Relaxed structures from a DFT study of a free-standing (10-10) film of 6 cation layers cut from wurtzite (P63mc) ZnO; 2×1 cell, with 3 HF taken up on each face per 34 Å² cell

They can include metastable forms, forms that only their symmetry keeps from distorting, and reference structures, such as a clean host or a free molecule. Many lattices were held, and may come from another functional. Learned potentials proposed many of the starting structures, and made any amorphous part.

A film (6 F, 6 H, 24 O and 24 Zn atoms), relaxed in r2SCAN+rVV10:
60
Lattice="6.4613 0 0 0 5.2 0 0 0 34.1" pbc="T T F"
H 6.453 4.295 7.017
H 5.018 3.889 7.65
O 6.005 3.949 7.796
F 3.514 3.817 7.947
F 1.485 0.563 8.194
H 3.282 2.47 8.796
Zn 3.07 5.15 9.305
Zn 0.067 5.07 9.397
O 3.296 1.942 9.642
F 6.412 1.897 9.951
O 4.824 4.677 10.397
O 1.609 4.497 10.543
Zn 1.694 2.582 10.602
Zn 4.772 2.772 10.641
Zn 4.834 0.033 12.285
O 1.622 1.948 12.436
O 4.821 2.003 12.419
Zn 1.607 5.173 12.37
Zn 6.455 2.606 13.336
O 3.248 4.584 13.294
O 6.424 4.58 13.281
Zn 3.219 2.614 13.382
Zn 6.446 5.19 15.149
O 3.221 1.964 15.224
O 6.455 1.966 15.192
Zn 3.229 5.19 15.163
Zn 1.599 2.589 16.143
Zn 4.846 2.59 16.135
O 1.603 4.565 16.087
O 4.842 4.563 16.099
O 1.604 1.962 18.008
O 4.844 1.96 17.995
Zn 1.601 5.186 17.952
Zn 4.848 5.187 17.96
Zn 3.231 2.583 18.932
Zn 6.448 2.584 18.947
O 3.223 4.557 18.87
O 6.457 4.56 18.901
Zn 3.225 5.196 20.715
O 3.254 1.968 20.801
O 6.429 1.965 20.814
Zn 0 5.191 20.76
Zn 1.613 2.551 21.725
O 1.628 4.528 21.658
O 4.828 4.588 21.677
Zn 4.839 2.619 21.812
Zn 4.781 0.155 23.456
Zn 1.703 5.16 23.492
O 1.618 1.876 23.553
O 4.833 2.059 23.7
F 6.42 4.477 24.145
O 3.305 4.523 24.454
Zn 0.077 2.448 24.7
Zn 3.079 2.531 24.793
H 3.29 5.051 25.299
F 1.494 3.145 25.903
F 3.523 1.197 26.15
O 6.012 1.334 26.304
H 5.026 1.271 26.449
H 6.46 1.68 27.083

A film (6 F, 6 H, 24 O and 24 Zn atoms), relaxed in r2SCAN+rVV10:
60
Lattice="6.4613 0 0 0 5.2 0 0 0 34.2" pbc="T T F"
H 6.249 4.798 7.004
H 4.833 4.296 7.642
O 5.603 4.926 7.705
F 3.508 3.691 8.121
F 1.574 0.486 8.283
H 3.3 2.41 8.957
Zn 3.095 5.102 9.444
Zn 0.066 5.136 9.478
O 3.294 1.895 9.817
F 6.434 1.971 9.955
O 4.847 4.659 10.517
Zn 1.701 2.592 10.732
O 1.571 4.503 10.651
Zn 4.788 2.756 10.752
Zn 4.846 0.017 12.402
O 4.845 1.987 12.532
Zn 1.608 5.161 12.484
O 1.625 1.936 12.555
O 3.252 4.567 13.4
O 6.432 4.568 13.405
Zn 0.004 2.596 13.461
Zn 3.235 2.595 13.487
O 0.008 1.958 15.316
O 3.236 1.954 15.331
Zn 3.241 5.18 15.27
Zn 6.459 5.183 15.269
Zn 4.857 2.584 16.249
O 1.618 4.558 16.2
O 4.852 4.556 16.213
Zn 1.618 2.583 16.256
O 1.621 1.956 18.12
O 4.858 1.955 18.108
Zn 1.618 5.181 18.065
Zn 4.861 5.182 18.073
Zn 3.246 2.578 19.047
O 0.011 4.555 19.012
O 3.238 4.552 18.985
Zn 0.003 2.579 19.058
Zn 3.239 5.19 20.83
O 3.269 1.961 20.914
O 6.445 1.959 20.924
Zn 0.016 5.184 20.872
Zn 1.628 2.544 21.838
O 1.642 4.521 21.773
O 4.843 4.582 21.788
Zn 4.855 2.612 21.922
Zn 4.796 0.149 23.568
Zn 1.716 5.152 23.609
O 1.631 1.868 23.665
O 4.848 2.053 23.81
F 6.433 4.473 24.262
O 3.321 4.516 24.565
Zn 0.091 2.445 24.811
Zn 3.095 2.523 24.901
H 3.307 5.043 25.411
F 1.511 3.142 26.011
F 3.539 1.191 26.26
O 6.026 1.334 26.417
H 5.04 1.269 26.56
H 0.01 1.683 27.196

A film (6 F, 6 H, 24 O and 24 Zn atoms), relaxed in r2SCAN+rVV10:
60
Lattice="6.4613 0 0 0 5.2 0 0 0 34.3" pbc="T T F"
H 6.261 4.767 6.981
H 4.844 4.27 7.621
O 5.62 4.894 7.685
F 3.514 3.677 8.094
F 1.585 0.469 8.258
H 3.31 2.397 8.935
Zn 3.106 5.089 9.42
Zn 0.078 5.12 9.456
O 3.304 1.882 9.796
F 6.445 1.956 9.934
O 4.856 4.645 10.497
O 1.582 4.491 10.632
Zn 1.711 2.579 10.713
Zn 4.799 2.74 10.733
Zn 4.854 0.003 12.384
O 1.632 1.926 12.537
O 4.853 1.976 12.514
Zn 1.616 5.149 12.466
Zn 0.012 2.588 13.445
O 3.26 4.56 13.385
O 6.44 4.561 13.392
Zn 3.243 2.587 13.469
O 0.012 1.957 15.303
O 3.24 1.953 15.317
Zn 0.003 5.182 15.256
Zn 3.246 5.178 15.255
Zn 1.623 2.584 16.243
Zn 4.86 2.584 16.238
O 1.624 4.559 16.19
O 4.856 4.558 16.202
O 1.625 1.962 18.11
O 4.856 1.96 18.099
Zn 1.623 5.186 18.055
Zn 4.86 5.186 18.062
Zn 0.004 2.586 19.043
Zn 3.247 2.583 19.044
O 0.013 4.562 18.997
O 3.24 4.558 18.984
Zn 3.243 0 20.829
Zn 0.014 0.001 20.852
O 3.261 1.973 20.916
O 6.442 1.974 20.909
Zn 1.617 2.567 21.833
O 1.633 4.542 21.763
O 4.854 4.592 21.783
Zn 4.856 2.621 21.914
Zn 4.8 0.163 23.561
Zn 1.711 5.195 23.588
O 1.585 1.907 23.667
O 4.859 2.066 23.802
F 6.443 4.575 24.362
O 3.308 4.503 24.5
Zn 0.082 2.538 24.843
Zn 3.108 2.509 24.876
H 3.312 5.017 25.361
F 1.588 3.1 26.036
F 3.513 1.099 26.204
O 5.628 2.297 26.613
H 4.846 1.679 26.674
H 6.266 2.164 27.319
